Relaxed structures: P63/mmc Ru(10-11) on Pmc21 AlInN2(010) [wurtzite (10-10)]

4 cells of Ru(10-11) on 3 of AlInN2(010), with [1-210] along [001]; the film is strained by +1.4% and −0.6% in the plane and −0.2% along its normal. The learned potential PET-MAD placed the film on the substrate, for up to three pairs of terminations. DFT then relaxed up to 6 Å on each side of the interface, with the rest of the substrate held and the rest of the film rigid, and the same atoms of each slab alone.

The strained slab of P63/mmc Ru(10-11) alone (Ru48), relaxed in r2SCAN+rVV10:
48
Lattice="0 5.3682 0 -9.8641 0 0 0 0 24" pbc="T T F"
Ru -8.317 0.394 6.834
Ru -3.385 1.736 6.834
Ru -8.317 3.078 6.834
Ru -3.385 4.42 6.834
Ru -5.622 0.394 7.121
Ru -0.69 1.736 7.121
Ru -5.622 3.079 7.121
Ru -0.69 4.421 7.121
Ru -2.249 0.394 8.757
Ru -7.181 1.736 8.757
Ru -2.249 3.079 8.757
Ru -7.181 4.42 8.757
Ru -9.447 0.394 9.072
Ru -4.515 1.736 9.072
Ru -9.447 3.078 9.072
Ru -4.515 4.42 9.072
Ru -6.003 0.394 10.819
Ru -1.071 1.736 10.819
Ru -6.003 3.079 10.819
Ru -1.071 4.42 10.819
Ru -3.343 0.394 11.159
Ru -8.275 1.736 11.159
Ru -3.343 3.079 11.159
Ru -8.275 4.42 11.159
Ru -9.777 0.395 12.843
Ru -4.845 1.737 12.843
Ru -9.777 3.079 12.843
Ru -4.845 4.421 12.843
Ru -7.12 0.394 13.177
Ru -2.188 1.736 13.177
Ru -7.12 3.079 13.177
Ru -2.188 4.421 13.177
Ru -3.689 0.392 14.924
Ru -8.621 1.734 14.924
Ru -3.689 3.076 14.924
Ru -8.621 4.419 14.924
Ru -1.03 0.393 15.228
Ru -5.962 1.735 15.228
Ru -1.03 3.077 15.228
Ru -5.962 4.419 15.228
Ru -7.533 0.394 16.893
Ru -2.601 1.736 16.893
Ru -7.533 3.078 16.893
Ru -2.601 4.42 16.893
Ru -4.845 0.393 17.173
Ru -9.777 1.735 17.173
Ru -4.845 3.077 17.173
Ru -9.777 4.419 17.173
